Relaxed surfaces of CaMg2N2 (P-3m1)

Miller indices refer to the conventional cell with roughly a = 3.5 Å, c = 6.1 Å. A slab's termination, or an adsorbate's site, needn't be the most stable one. Unless it was free, the lattice is the bulk crystal's, which may come from another functional.

A (0001) slab (3 Ca, 6 Mg and 6 N atoms), relaxed in r2SCAN+rVV10:
15
Lattice="3.5236 0 0 -1.7618 3.0515 0 0 0 31.4385" pbc="T T F"
Mg 0 2.034 7.505
N 1.762 1.017 8.108
Ca 0 0 9.689
N 0 2.034 11.298
Mg 1.762 1.017 11.857
Mg 0 2.034 13.553
N 1.762 1.017 14.114
Ca 0 0 15.719
N 0 2.034 17.324
Mg 1.762 1.017 17.886
Mg 0 2.034 19.582
N 1.762 1.017 20.14
Ca 0 0 21.75
N 0 2.034 23.33
Mg 1.762 1.017 23.933

A (01-11) slab (6 Ca, 12 Mg and 12 N atoms), relaxed in r2SCAN+rVV10:
30
Lattice="3.5236 0 0 -1.7618 6.7651 0 0 0 30.3097" pbc="T T F"
Mg 1.762 3.822 7.639
N 0 4.776 8.165
Ca 0 0.079 8.264
N 1.762 1.863 8.601
Mg 0 2.81 9.255
Mg 0 5.291 10.206
N 1.762 6.244 10.863
Ca 1.762 1.354 11.09
N 0 3.269 11.287
Mg 1.762 4.231 11.903
Mg 1.762 6.654 12.957
N 1.762 0.848 13.608
Ca 0 2.757 13.789
N 1.762 4.652 13.976
Mg 0 5.608 14.634
Mg 1.762 1.274 15.676
N 0 2.23 16.334
Ca 1.762 4.125 16.521
N 0 6.034 16.702
Mg 0 0.228 17.352
Mg 0 2.651 18.407
N 1.762 3.613 19.022
Ca 0 5.529 19.22
N 0 0.638 19.447
Mg 1.762 1.591 20.104
Mg 1.762 4.072 21.055
N 0 5.02 21.708
Ca 0 0.038 22.045
N 1.762 2.106 22.145
Mg 0 3.06 22.671
